Relaxed point defects in ZnAsBa2GaO3 (P21/c)

Each is one defect in a periodic cell, named by the atoms that it adds and removes. Nearby atoms may have rearranged, and its site needn't be the most stable one. Unless it was free, the lattice is the bulk crystal's, which may come from another functional.

One As vacancy (As15Ba32Ga16O48Zn16, charge -3), loosely relaxed in r2SCAN:
127
Lattice="0 11.8206 0 0.2863 5.9103 -11.618 -17.0798 0 -0.1116" pbc="T T T"
Zn -16.785 10.3 -11.718
Zn -16.764 7.273 -11.59
O -4.788 10.245 -11.594
O -4.807 16.177 -11.58
Zn -16.774 16.38 -11.596
O -11.684 10.4 -11.499
As -15.326 11.831 -10.271
Ga -11.29 11.853 -10.282
Ba -13.443 14.831 -10.344
Ba -9.744 14.847 -10.332
O -7.087 14.819 -10.262
O -9.762 5.936 -10.225
Ba -6.863 5.944 -10.218
Ba -3.111 5.925 -10.186
Ga -11.721 6.034 -10.236
As -1.233 8.841 -10.164
Ba -13.494 8.87 -10.17
O -7.087 8.854 -10.238
Ga -5.205 8.893 -10.175
O -9.423 11.8 -10.206
Ba -6.809 11.837 -10.209
Ba -3.087 11.825 -10.175
Ga -5.201 14.813 -10.196
As -1.227 14.809 -10.168
Ba -9.717 8.855 -10.111
O -11.731 13.2 -8.965
Zn -16.828 4.557 -8.926
Zn -16.838 7.239 -8.933
O -4.867 7.475 -8.882
O -4.844 13.417 -8.86
Zn -16.857 10.341 -8.819
Zn -16.848 13.321 -8.82
O -4.901 4.536 -8.675
O -11.744 10.367 -8.693
O -4.87 10.373 -8.73
O -11.743 7.572 -8.591
O -11.866 16.025 -8.52
Ga -11.384 14.544 -7.559
Ba -9.875 5.849 -7.368
O -7.199 5.903 -7.371
As -15.425 8.77 -7.419
Ba -13.587 11.868 -7.398
O -9.529 14.729 -7.369
As -15.392 14.877 -7.444
Ga -5.309 5.847 -7.287
Ba -13.546 5.914 -7.336
As -1.309 5.896 -7.285
Ba -3.148 8.836 -7.285
Ba -6.855 8.851 -7.291
Ga -11.406 8.96 -7.291
Ba -9.744 11.799 -7.328
O -7.1 11.81 -7.321
Ga -5.216 11.793 -7.254
As -1.304 11.824 -7.284
Ba -6.917 14.74 -7.322
Ba -3.166 14.775 -7.277
O -9.515 8.988 -7.229
O -11.921 13.548 -6.124
O -4.909 7.222 -6.018
Zn -16.926 4.426 -5.925
O -11.908 10.452 -5.886
O -4.958 13.284 -5.863
O -4.988 4.352 -5.792
Zn 0.115 7.388 -5.806
O -11.812 7.611 -5.844
O -4.886 10.273 -5.769
Zn 0.116 10.32 -5.827
Zn 0.137 13.343 -5.843
O -11.966 4.789 -5.536
Ga -11.483 6.223 -4.503
Ba -13.739 8.875 -4.462
O -9.61 11.726 -4.483
As -15.492 11.82 -4.519
Ba -13.623 2.958 -4.446
Ba -10.038 2.96 -4.41
O -7.282 2.971 -4.418
Ga -5.385 2.965 -4.389
As -1.372 2.956 -4.361
As -15.497 5.921 -4.39
Ba -6.965 5.929 -4.411
Ba -3.225 5.906 -4.394
Ba -9.727 8.879 -4.435
O -7.148 8.888 -4.427
As -1.4 8.868 -4.365
Ga -11.473 11.546 -4.382
Ba -6.975 11.859 -4.403
Ba -3.224 11.852 -4.363
O -9.626 6.054 -4.336
Ga -5.278 8.946 -4.319
O -11.996 12.947 -3.306
O -11.835 10.128 -3.076
O -5.037 1.557 -3.014
O -11.998 7.285 -2.984
O -4.959 7.472 -3.044
Zn -17.005 13.281 -3
Zn 0.052 4.415 -2.858
O -5.021 4.485 -2.917
Zn 0.033 7.39 -2.875
Zn 0.045 10.37 -2.906
O -5.003 10.454 -2.839
O -12.026 4.185 -2.72
Ga -11.535 8.749 -1.641
O -9.652 8.687 -1.591
Ba -13.659 11.787 -1.579
As -15.548 2.841 -1.455
Ba -3.304 2.942 -1.476
Ba -7.06 2.954 -1.512
Ba -13.748 5.848 -1.506
Ba -9.882 5.902 -1.533
O -7.255 5.89 -1.535
Ga -5.376 5.87 -1.474
Ba -7.017 8.83 -1.509
Ba -3.282 8.858 -1.451
As -15.587 8.965 -1.499
O -7.339 11.798 -1.499
Ga -5.447 11.812 -1.466
Ba -10.032 11.856 -1.473
O -9.692 2.977 -1.443
As -1.466 5.894 -1.44
As -1.449 11.83 -1.434
Ga -11.552 3.157 -1.29
O -11.968 10.063 -0.359
O -12.044 1.688 -0.291
O -5.108 1.379 -0.142
O -11.928 7.29 -0.131
O -5.07 7.303 -0.125
Zn -0.007 7.412 0.001

One As vacancy (As15Ba32Ga16O48Zn16, charge +1), relaxed in r2SCAN:
127
Lattice="0 11.8206 0 0.2863 5.9103 -11.618 -17.0798 0 -0.1116" pbc="T T T"
Zn -16.746 7.266 -11.624
O -4.76 10.131 -11.623
O -4.776 16.041 -11.628
Zn -16.76 16.355 -11.62
O -11.786 10.678 -11.299
O -11.945 16.631 -11.24
Ga -11.325 6.264 -10.367
Ga -11.309 12.16 -10.369
Ba -3.022 6.013 -10.252
Ba -9.736 9.092 -10.254
Ba -3.005 11.929 -10.25
Ba -9.753 14.998 -10.25
O -9.48 6.084 -10.219
Ba -6.837 6.113 -10.197
As -1.188 8.835 -10.198
Ba -13.548 9.021 -10.203
O -7.122 9.06 -10.25
As -15.34 11.849 -10.245
O -9.456 12.025 -10.2
Ba -6.831 12.032 -10.195
As -1.23 14.824 -10.202
Ba -13.583 14.857 -10.181
O -7.128 14.966 -10.239
Ga -5.267 9.19 -10.077
Ga -5.27 15.101 -10.077
O -4.793 7.706 -9.15
O -4.78 13.618 -9.155
Zn -16.818 4.528 -8.928
Zn -16.826 7.256 -8.934
O -11.856 7.187 -8.824
Zn -16.836 10.321 -8.815
O -11.816 13.096 -8.823
O -4.848 4.639 -8.722
O -4.835 10.549 -8.724
Zn 0.196 13.309 -8.721
O -11.852 10.034 -8.395
O -11.868 15.939 -8.385
Ga -11.397 8.544 -7.466
Ga -11.39 14.453 -7.464
As -15.399 8.737 -7.412
Ba -3.072 8.749 -7.353
Ba -3.074 14.664 -7.35
As -15.42 14.821 -7.399
Ba -9.817 5.709 -7.338
O -7.197 5.713 -7.338
Ba -13.631 5.799 -7.263
As -1.279 5.867 -7.326
O -9.537 8.649 -7.311
Ba -6.905 8.652 -7.287
Ba -9.81 11.622 -7.347
O -7.187 11.619 -7.338
Ba -13.645 11.708 -7.293
As -1.304 11.79 -7.309
O -9.534 14.583 -7.296
Ba -6.905 14.561 -7.288
Ga -5.34 5.575 -7.17
Ga -5.33 11.486 -7.172
O -4.85 7.058 -6.249
O -4.853 12.968 -6.243
Zn -16.926 10.321 -5.951
Zn -16.917 4.436 -5.912
O -11.886 7.604 -5.913
O -11.89 13.513 -5.917
O -4.909 4.218 -5.817
Zn 0.125 7.382 -5.82
O -4.908 10.126 -5.817
Zn 0.112 13.321 -5.838
O -11.952 4.765 -5.485
O -11.933 10.663 -5.488
Ga -11.462 6.245 -4.555
Ga -11.462 12.154 -4.567
As -15.482 11.849 -4.492
As -1.375 2.985 -4.388
Ba -13.728 3.06 -4.382
O -7.262 3.149 -4.436
Ba -9.885 3.166 -4.443
As -15.482 5.947 -4.381
Ba -3.15 6.021 -4.443
O -9.606 6.106 -4.389
Ba -6.978 6.116 -4.384
As -1.371 8.892 -4.395
Ba -13.726 8.982 -4.386
Ba -9.883 9.073 -4.447
O -7.264 9.059 -4.438
Ba -3.148 11.925 -4.444
O -9.605 12.022 -4.389
Ba -6.976 12.029 -4.389
Ga -5.405 3.28 -4.265
Ga -5.406 9.188 -4.267
O -4.926 1.796 -3.34
O -4.928 7.705 -3.341
Zn -16.991 4.409 -2.992
O -11.958 7.188 -3.008
Zn -16.989 10.349 -3.014
O -11.959 13.092 -3.013
O -4.979 4.642 -2.914
Zn 0.036 7.409 -2.884
O -4.982 10.55 -2.911
Zn 0.051 13.298 -2.909
O -12.012 4.119 -2.585
O -12.007 10.034 -2.572
Ga -11.534 2.636 -1.659
Ga -11.533 8.54 -1.66
Ba -9.955 11.623 -1.553
Ba -7.046 2.749 -1.488
As -15.543 2.839 -1.461
O -9.676 2.757 -1.491
Ba -3.216 2.845 -1.532
Ba -9.953 5.7 -1.54
O -7.333 5.711 -1.53
Ba -13.792 5.812 -1.48
As -1.449 5.869 -1.477
O -9.679 8.683 -1.479
Ba -7.051 8.653 -1.48
Ba -3.221 8.755 -1.535
As -15.567 8.923 -1.468
O -7.345 11.622 -1.537
Ba -13.79 11.726 -1.513
As -1.416 11.792 -1.457
Ga -5.475 5.579 -1.363
Ga -5.488 11.489 -1.364
O -5.009 1.152 -0.437
O -4.999 7.063 -0.435
O -12.032 1.704 -0.104
Zn -17.05 4.408 -0.112
O -12.028 7.611 -0.101
Zn -0.02 7.394 -0.006

One As vacancy (As15Ba32Ga16O48Zn16, charge -1), relaxed in r2SCAN:
127
Lattice="0 11.8206 0 0.2863 5.9103 -11.618 -17.0798 0 -0.1116" pbc="T T T"
Zn -16.762 7.27 -11.622
O -4.788 10.136 -11.595
O -4.754 16.05 -11.599
Zn -16.776 16.383 -11.61
O -11.773 10.546 -11.312
Ga -11.29 12.036 -10.359
As -15.336 11.847 -10.258
Ba -13.466 14.855 -10.303
Ba -9.752 14.916 -10.276
O -9.704 5.918 -10.195
Ga -11.715 6.041 -10.192
Ba -3.04 6.016 -10.235
Ba -6.927 6.086 -10.153
Ba -13.483 8.914 -10.184
Ba -9.839 8.937 -10.22
As -1.223 8.861 -10.204
O -7.139 8.988 -10.238
O -9.434 11.911 -10.169
Ba -3.028 11.917 -10.234
Ba -6.87 11.985 -10.165
As -1.243 14.827 -10.201
O -7.111 14.959 -10.249
Ga -5.288 9.152 -10.068
Ga -5.261 15.09 -10.065
O -4.8 7.684 -9.122
O -4.777 13.614 -9.131
Zn -16.83 4.549 -8.937
O -11.787 13.133 -8.903
Zn 0.214 7.268 -8.829
Zn -16.837 10.342 -8.832
O -4.874 4.641 -8.704
O -4.869 10.531 -8.698
Zn 0.211 13.319 -8.732
O -11.675 7.366 -8.643
O -11.84 15.967 -8.469
O -11.825 10.138 -8.436
Ga -11.394 14.48 -7.513
As -15.428 8.757 -7.416
As -15.413 14.862 -7.445
Ba -9.873 5.753 -7.342
O -7.206 5.762 -7.338
Ba -13.578 5.87 -7.333
As -1.31 5.877 -7.315
Ga -11.372 8.721 -7.342
Ba -6.922 8.701 -7.256
Ba -3.086 8.76 -7.342
Ba -9.856 11.676 -7.261
O -7.172 11.661 -7.289
Ba -13.592 11.795 -7.315
As -1.31 11.803 -7.31
O -9.522 14.625 -7.337
Ba -6.927 14.574 -7.277
Ba -3.081 14.683 -7.337
Ga -5.354 5.608 -7.163
O -9.499 8.822 -7.178
Ga -5.321 11.508 -7.145
O -4.851 7.073 -6.222
O -4.824 12.99 -6.225
O -11.927 13.563 -6.022
Zn -16.909 4.443 -5.927
Zn 0.128 13.339 -5.853
O -4.933 4.236 -5.804
Zn 0.122 7.385 -5.821
O -11.881 7.656 -5.848
O -4.883 10.147 -5.788
Zn 0.137 10.328 -5.836
O -11.914 10.637 -5.66
O -11.96 4.836 -5.512
Ba -13.662 3.03 -4.457
Ba -9.983 3.041 -4.482
Ga -11.492 6.285 -4.506
As -15.498 11.854 -4.493
As -1.377 2.993 -4.393
O -7.277 3.126 -4.439
As -15.491 5.949 -4.389
Ba -3.159 6.011 -4.433
Ba -7.009 6.099 -4.363
As -1.4 8.897 -4.399
Ba -13.714 8.977 -4.427
Ba -9.812 8.995 -4.394
O -7.205 9.04 -4.415
Ba -3.154 11.936 -4.426
Ga -5.423 3.27 -4.263
O -9.628 6.13 -4.342
O -9.605 11.923 -4.345
Ba -7.007 12 -4.344
Ga -5.361 9.183 -4.244
Ga -11.476 11.729 -4.244
O -4.931 1.8 -3.325
O -4.894 7.698 -3.316
O -11.957 13.144 -3.08
Zn -16.986 4.415 -2.988
O -11.994 7.338 -2.992
Zn 0.059 1.483 -2.906
O -5.001 4.638 -2.897
Zn 0.036 7.413 -2.892
O -11.815 10.264 -2.946
Zn 0.061 10.373 -2.912
O -4.981 10.555 -2.876
O -11.993 4.178 -2.665
Ga -11.542 2.709 -1.682
O -9.635 8.67 -1.576
Ga -11.526 8.76 -1.579
As -15.548 2.839 -1.463
O -9.667 2.794 -1.542
Ba -7.082 2.776 -1.476
Ba -3.232 2.859 -1.524
O -7.324 5.745 -1.514
Ba -13.725 5.822 -1.478
Ba -9.989 5.779 -1.535
As -1.457 5.875 -1.476
Ba -7.051 8.669 -1.468
Ba -3.21 8.765 -1.517
As -15.591 8.953 -1.486
O -7.328 11.64 -1.465
Ba -13.696 11.752 -1.456
As -1.453 11.811 -1.466
Ba -9.972 11.706 -1.375
Ga -5.475 5.595 -1.345
Ga -5.475 11.506 -1.323
O -4.996 1.176 -0.409
O -4.978 7.068 -0.415
O -11.946 10.071 -0.292
O -12.028 1.693 -0.226
O -11.929 7.385 -0.164
Zn -17.04 4.408 -0.117
Zn -0.014 7.398 -0.008

One Ba vacancy (As16Ba31Ga16O48Zn16, charge -2), loosely relaxed in r2SCAN:
127
Lattice="0 11.8206 0 0.2863 5.9103 -11.618 -17.0798 0 -0.1116" pbc="T T T"
Zn -16.777 10.345 -11.72
Zn -16.78 16.25 -11.718
O -4.773 10.126 -11.639
Zn 0.259 13.292 -11.612
O -4.769 16.04 -11.63
O -11.791 16.588 -11.277
O -11.811 10.673 -11.249
O -9.407 12.109 -10.513
Ga -11.293 6.257 -10.37
Ga -11.255 12.172 -10.392
Ba -3.008 6.016 -10.259
Ba -3.003 11.931 -10.268
Ba -9.745 14.981 -10.27
As -15.348 5.929 -10.234
O -9.443 6.105 -10.211
Ba -6.85 6.13 -10.173
Ba -13.6 8.94 -10.192
As -1.252 8.898 -10.203
O -7.111 9.104 -10.215
As -15.349 11.843 -10.225
As -1.258 14.804 -10.199
Ba -13.541 14.877 -10.169
O -7.117 14.978 -10.243
Ba -9.774 9.208 -10.124
Ga -5.248 9.205 -10.07
Ba -6.883 12.016 -10.107
Ga -5.263 15.104 -10.075
O -4.792 7.703 -9.162
O -4.776 13.622 -9.152
O -11.781 13.116 -8.891
O -11.854 7.1 -8.807
Zn -16.846 10.339 -8.804
Zn -16.847 16.24 -8.81
O -4.833 4.647 -8.729
Zn 0.189 7.384 -8.714
O -4.749 10.537 -8.726
Zn 0.182 13.283 -8.708
O -11.956 9.893 -8.423
O -11.872 15.846 -8.34
Ga -11.386 8.482 -7.481
Ga -11.257 14.33 -7.493
Ba -9.82 5.667 -7.358
O -7.192 5.702 -7.357
O -7.06 11.626 -7.354
Ba -13.618 5.745 -7.274
As -1.326 5.872 -7.298
O -9.536 8.446 -7.333
Ba -3.074 8.737 -7.347
As -15.418 8.828 -7.327
Ba -6.969 8.768 -7.294
Ba -13.437 11.675 -7.307
As -1.341 11.78 -7.298
Ba -6.933 14.502 -7.285
As -15.429 14.723 -7.328
Ba -3.068 14.688 -7.347
O -9.471 14.757 -7.27
Ga -5.35 5.578 -7.177
Ga -5.236 11.502 -7.176
O -4.879 7.067 -6.249
O -4.77 12.986 -6.234
Zn -16.921 4.425 -5.912
O -11.924 7.625 -5.899
Zn -16.921 10.343 -5.92
O -11.846 13.556 -5.886
O -4.915 4.224 -5.817
Zn 0.116 7.384 -5.811
O -4.846 10.132 -5.807
Zn 0.106 13.285 -5.816
O -11.953 4.785 -5.436
O -12.03 10.675 -5.362
Ga -11.443 6.288 -4.57
Ba -9.906 9.215 -4.588
Ga -11.388 12.184 -4.609
Ba -9.896 3.189 -4.457
O -7.252 9.091 -4.468
Ba -7.027 12.01 -4.478
As -1.411 2.985 -4.391
Ba -13.693 3.058 -4.38
O -7.267 3.156 -4.437
As -15.491 5.932 -4.424
Ba -3.159 6.016 -4.443
O -9.59 6.127 -4.413
Ba -6.989 6.132 -4.417
As -1.4 8.896 -4.385
Ba -13.737 8.976 -4.364
As -15.5 11.851 -4.439
Ba -3.144 11.925 -4.419
Ga -5.412 3.281 -4.269
Ga -5.396 9.201 -4.276
O -9.589 12.017 -4.2
O -4.958 1.793 -3.337
O -4.947 7.711 -3.344
Zn -16.999 4.426 -3.01
O -11.959 7.177 -3.009
Zn -16.994 10.343 -3.008
O -11.954 13.111 -3.016
O -4.979 4.641 -2.916
Zn 0.04 7.384 -2.906
O -4.993 10.551 -2.911
Zn 0.04 13.293 -2.916
O -12.026 4.116 -2.545
O -12.047 10.018 -2.548
Ga -11.514 2.624 -1.651
Ga -11.517 8.529 -1.679
Ba -9.953 5.7 -1.558
O -7.333 5.711 -1.585
Ba -9.971 11.603 -1.555
Ba -7.07 2.74 -1.486
O -9.664 2.795 -1.48
Ba -3.229 2.846 -1.542
As -15.565 2.917 -1.532
Ba -13.772 5.805 -1.456
As -1.473 5.877 -1.487
Ba -7.068 8.649 -1.484
O -9.667 8.705 -1.51
As -15.567 8.831 -1.517
Ba -3.229 8.757 -1.538
O -7.345 11.617 -1.507
Ba -13.767 11.715 -1.489
As -1.47 11.785 -1.486
Ga -5.492 5.58 -1.364
Ga -5.494 11.492 -1.368
O -5.011 1.154 -0.441
O -5.015 7.065 -0.44
O -12.014 1.702 -0.09
O -12.052 7.611 -0.135
Zn -0.03 1.473 -0.002

One Zn vacancy (As16Ba32Ga16O48Zn15, charge -2), relaxed in r2SCAN:
127
Lattice="0 11.8206 0 0.2863 5.9103 -11.618 -17.0798 0 -0.1116" pbc="T T T"
Zn -16.785 16.433 -11.722
O -4.775 10.133 -11.626
O -4.77 16.039 -11.628
O -11.783 10.659 -11.319
O -11.771 16.564 -11.317
Ga -11.329 6.225 -10.369
Ga -11.327 12.136 -10.369
Ba -2.937 6.02 -10.264
Ba -9.764 9.066 -10.254
Ba -9.755 14.981 -10.251
As -15.309 5.904 -10.206
O -9.461 6.1 -10.201
Ba -6.814 6.11 -10.198
Ba -13.634 8.951 -10.218
As -1.299 8.962 -10.154
O -7.112 9.056 -10.247
As -15.362 11.844 -10.245
Ba -2.963 11.933 -10.238
O -9.461 12.004 -10.202
Ba -6.814 12.021 -10.198
As -1.215 14.815 -10.192
Ba -13.62 14.876 -10.195
O -7.114 14.963 -10.248
Ga -5.243 9.181 -10.076
Ga -5.249 15.095 -10.076
O -4.806 7.697 -9.129
O -4.801 13.615 -9.127
Zn 0.193 7.405 -8.929
O -11.794 7.178 -8.819
O -11.797 13.086 -8.817
Zn -16.777 16.247 -8.816
O -4.845 4.643 -8.725
Zn 0.171 10.358 -8.712
O -4.859 10.555 -8.718
Zn 0.196 13.297 -8.699
O -11.858 10.029 -8.412
O -11.846 15.933 -8.408
Ga -11.398 8.549 -7.47
Ga -11.394 14.454 -7.462
As -15.424 8.849 -7.373
Ba -9.825 5.708 -7.349
O -7.19 5.715 -7.342
Ba -13.678 5.808 -7.309
As -1.301 5.86 -7.327
O -9.534 8.68 -7.3
Ba -6.893 8.657 -7.296
Ba -3.045 8.764 -7.346
Ba -9.835 11.612 -7.343
O -7.196 11.63 -7.336
Ba -13.68 11.708 -7.292
O -9.53 14.583 -7.293
Ba -6.888 14.576 -7.292
As -15.397 14.706 -7.292
Ba -3.046 14.684 -7.335
Ga -5.325 5.589 -7.178
Ga -5.331 11.504 -7.168
As -1.318 11.828 -7.246
O -4.875 7.067 -6.229
O -4.884 12.987 -6.224
Zn -16.924 4.432 -5.915
Zn 0.12 7.389 -5.895
O -11.873 7.602 -5.918
Zn -16.909 10.344 -5.915
O -11.868 13.505 -5.912
O -4.922 4.222 -5.815
O -4.923 10.135 -5.818
Zn 0.116 13.302 -5.726
O -11.911 4.75 -5.507
O -11.92 10.662 -5.502
Ga -11.468 6.233 -4.562
Ga -11.468 12.141 -4.554
As -15.469 5.985 -4.478
As -1.375 3.002 -4.352
Ba -13.747 3.068 -4.379
O -7.256 3.139 -4.433
Ba -9.897 3.16 -4.432
Ba -3.116 5.998 -4.446
O -9.602 6.107 -4.395
Ba -6.959 6.108 -4.389
As -1.389 8.861 -4.438
Ba -13.752 8.979 -4.392
O -7.263 9.044 -4.445
Ba -9.905 9.07 -4.441
As -15.502 11.839 -4.4
Ba -3.12 11.919 -4.42
O -9.604 12.01 -4.383
Ba -6.963 12.027 -4.38
Ga -5.391 3.269 -4.261
Ga -5.4 9.177 -4.273
O -4.939 1.788 -3.316
O -4.939 7.699 -3.329
Zn -16.918 4.442 -3.012
O -11.942 7.187 -3.015
O -11.945 13.098 -3.01
O -4.989 4.639 -2.912
Zn 0.055 7.393 -2.925
Zn 0.028 10.329 -2.894
O -5.016 10.541 -2.917
Zn 0.039 1.461 -2.697
O -11.964 4.132 -2.608
O -12.001 10.035 -2.598
Ga -11.543 2.645 -1.654
Ga -11.544 8.556 -1.654
As -15.524 2.962 -1.565
O -9.676 2.761 -1.476
Ba -7.03 2.75 -1.48
Ba -3.153 2.84 -1.507
Ba -9.971 5.714 -1.535
O -7.331 5.719 -1.533
Ba -13.829 5.812 -1.493
As -1.428 5.874 -1.489
O -9.677 8.681 -1.489
Ba -7.028 8.663 -1.477
As -15.567 8.842 -1.532
Ba -3.177 8.755 -1.54
Ba -9.978 11.622 -1.531
O -7.328 11.634 -1.524
Ba -13.851 11.739 -1.468
As -1.509 11.729 -1.528
Ga -5.465 5.587 -1.363
Ga -5.459 11.498 -1.363
O -5.016 1.161 -0.414
O -5.015 7.068 -0.417
O -12.019 1.686 -0.107
Zn -17.07 4.257 -0.111
O -12.011 7.598 -0.105
Zn -0.017 7.389 -0.005

One Ga vacancy (As16Ba32Ga15O48Zn16, charge -3), loosely relaxed in r2SCAN:
127
Lattice="0 11.8206 0 0.2863 5.9103 -11.618 -17.0798 0 -0.1116" pbc="T T T"
O -4.778 10.133 -11.597
O -4.757 16.038 -11.591
O -11.752 10.531 -11.337
As -15.36 5.918 -10.26
As -15.34 11.838 -10.259
Ga -11.295 11.97 -10.288
Ba -13.499 14.808 -10.304
Ba -9.783 15.005 -10.262
O -9.212 5.938 -10.186
Ba -2.989 6.002 -10.233
Ba -6.758 6.071 -10.17
Ba -9.912 8.695 -10.222
Ba -13.444 8.854 -10.197
As -1.25 8.892 -10.2
O -7.111 8.99 -10.219
Ba -3.017 11.91 -10.234
As -1.267 14.796 -10.203
O -7.082 14.865 -10.244
Ga -5.265 9.173 -10.05
O -9.434 11.942 -10.135
Ba -6.905 11.97 -10.147
Ga -5.24 15.051 -10.058
O -4.712 7.714 -9.132
O -4.741 13.591 -9.112
O -11.815 13.146 -8.901
Zn -16.859 4.438 -8.833
Zn -16.839 10.356 -8.836
O -4.848 4.604 -8.667
Zn 0.196 7.388 -8.723
O -4.858 10.541 -8.683
Zn 0.198 13.295 -8.728
O -11.826 7.48 -8.583
O -11.78 10.266 -8.486
O -11.921 15.974 -8.511
Ba -9.934 5.835 -7.618
Ga -11.433 14.517 -7.547
Ba -13.548 5.916 -7.365
O -9.553 14.668 -7.386
As -15.428 14.77 -7.371
O -7.19 5.751 -7.277
As -1.332 5.883 -7.289
Ba -6.955 8.691 -7.276
Ga -11.421 8.814 -7.331
Ba -3.072 8.767 -7.331
As -15.421 8.864 -7.346
Ba -9.851 11.712 -7.264
O -7.172 11.665 -7.282
Ba -13.592 11.811 -7.309
As -1.326 11.788 -7.291
Ba -6.951 14.602 -7.285
Ba -3.077 14.676 -7.321
O -9.528 8.852 -7.173
Ga -5.342 5.594 -7.134
Ga -5.325 11.513 -7.134
O -4.836 7.076 -6.22
O -4.833 12.996 -6.213
O -11.951 13.613 -6.06
Zn -16.911 4.433 -5.926
Zn -16.919 10.346 -5.915
O -4.927 4.226 -5.775
Zn 0.125 7.394 -5.819
O -11.867 7.707 -5.797
O -4.891 10.141 -5.787
Zn 0.127 13.311 -5.823
O -11.899 10.615 -5.685
O -11.953 4.857 -5.519
Ba -13.669 3.048 -4.483
Ba -10.012 3.075 -4.519
As -15.483 5.946 -4.45
Ga -11.474 6.305 -4.521
As -1.403 2.985 -4.386
O -7.289 3.111 -4.438
Ba -3.164 5.998 -4.421
Ba -7.044 6.078 -4.37
As -1.412 8.894 -4.388
Ba -13.715 8.967 -4.406
Ba -9.82 8.988 -4.365
O -7.211 9.016 -4.421
As -15.489 11.856 -4.429
O -9.602 11.903 -4.38
Ba -3.152 11.929 -4.425
O -9.628 6.137 -4.271
Ga -5.368 9.161 -4.253
Ba -7.033 11.99 -4.327
Ga -5.438 3.254 -4.247
Ga -11.459 11.686 -4.214
O -4.939 1.784 -3.311
O -4.904 7.683 -3.312
O -11.968 13.164 -3.152
Zn -16.982 4.443 -3.023
O -12.005 7.332 -2.972
Zn -17.003 10.356 -3.02
Zn 0.052 1.483 -2.908
O -5.025 4.622 -2.883
Zn 0.047 7.378 -2.919
O -11.829 10.282 -2.943
O -4.968 10.529 -2.884
O -11.996 4.182 -2.684
Ga -11.575 2.681 -1.731
O -9.693 2.76 -1.554
As -15.559 2.933 -1.552
As -15.57 8.839 -1.558
Ba -3.232 2.853 -1.523
Ba -10.025 5.748 -1.482
O -7.342 5.736 -1.488
Ba -13.716 5.804 -1.476
As -1.474 5.873 -1.485
Ga -11.563 8.738 -1.521
O -9.677 8.713 -1.525
Ba -3.214 8.751 -1.519
O -7.308 11.64 -1.507
As -1.48 11.788 -1.486
Ba -7.112 2.759 -1.445
Ba -7.08 8.67 -1.448
Ba -13.699 11.757 -1.441
Ga -5.494 5.591 -1.334
Ga -5.459 11.497 -1.348
Ba -10.03 11.722 -1.178
O -4.954 1.152 -0.427
O -4.984 7.069 -0.415
O -12.124 1.7 -0.308
O -12.064 10.057 -0.275
Zn -17.046 4.418 -0.123
O -11.931 7.355 -0.137
Zn -17.07 10.331 -0.117
Zn -0.014 1.481 -0.015
Zn -0.017 7.379 -0.01
